Relaxed crystal structures

YPdAl (Pnma), relaxed in r2SCAN:
{"group": "Pnma", "cell": {"a": 6.934, "b": 4.45, "c": 7.705}, "sites": [["Y", "4c", 0.0312, 0.25, 0.1813], ["Pd", "4c", 0.2759, 0.25, 0.8841], ["Al", "4c", 0.1457, 0.25, 0.564]]}

Y2AuAl (Amm2), relaxed in r2SCAN:
{"group": "Amm2", "cell": {"a": 4.469, "b": 3.874, "c": 11.248}, "sites": [["Y", "2a", 0, 0, 0], ["Y", "2b", 0.5, 0, 0.2931], ["Au", "2a", 0, 0, 0.7214], ["Al", "2b", 0.5, 0, 0.5747]]}

Y2AuAl (Fm-3m), relaxed in r2SCAN:
{"group": "Fm-3m", "cell": {"a": 7.242}, "sites": [["Y", "8c", 0.25, 0.25, 0.25], ["Au", "4a", 0, 0, 0], ["Al", "4b", 0.5, 0.5, 0.5]]}

Y3MgAl (Cmcm), relaxed in r2SCAN:
{"group": "Cmcm", "cell": {"a": 5.183, "b": 19.954, "c": 5.215}, "sites": [["Y", "4c", 0, 0.0628, 0.25], ["Y", "4c", 0, 0.25, 0.25], ["Y", "4c", 0, 0.4372, 0.25], ["Mg", "4c", 0, 0.8429, 0.25], ["Al", "4c", 0, 0.6591, 0.25]]}

Y3MgAl (Cmcm), relaxed in PBEsol:
{"group": "Cmcm", "cell": {"a": 5.091, "b": 20.03, "c": 5.086}, "sites": [["Y", "4c", 0, 0.0631, 0.25], ["Y", "4c", 0, 0.2496, 0.25], ["Y", "4c", 0, 0.4357, 0.25], ["Mg", "4c", 0, 0.8424, 0.25], ["Al", "4c", 0, 0.6593, 0.25]]}

Y3MgAl (P42nm), relaxed in r2SCAN:
{"group": "P4_2nm", "cell": {"a": 8.459, "c": 7.769}, "sites": [["Y", "4c", 0.3511, 0.3511, 0.0065], ["Y", "4c", 0.293, 0.293, 0.51], ["Y", "4b", 0, 0.5, 0.2483], ["Al", "4c", 0.1167, 0.1167, 0.2057], ["Mg", "4c", 0.1217, 0.1217, 0.8247]]}

Y6Ga2Al (Immm), relaxed in r2SCAN:
{"group": "Immm", "cell": {"a": 9.641, "b": 9.655, "c": 10.526}, "sites": [["Y", "8l", 0, 0.2001, 0.1786], ["Y", "8m", 0.3041, 0, 0.2405], ["Y", "8n", 0.321, 0.274, 0], ["Ga", "4e", 0.1527, 0, 0], ["Ga", "4i", 0, 0, 0.3804], ["Al", "2b", 0, 0.5, 0.5], ["Al", "2d", 0.5, 0, 0.5]]}

Y6Ga2Al (Pnma), relaxed in r2SCAN:
{"group": "Pnma", "cell": {"a": 6.751, "b": 14.722, "c": 9.557}, "sites": [["Y", "4c", 0.0383, 0.25, 0.6926], ["Y", "8d", 0.0402, 0.582, 0.6904], ["Y", "4c", 0.1672, 0.25, 0.0672], ["Y", "8d", 0.157, 0.5826, 0.0709], ["Al", "4c", 0.2117, 0.25, 0.3861], ["Ga", "8d", 0.2111, 0.5833, 0.3853]]}
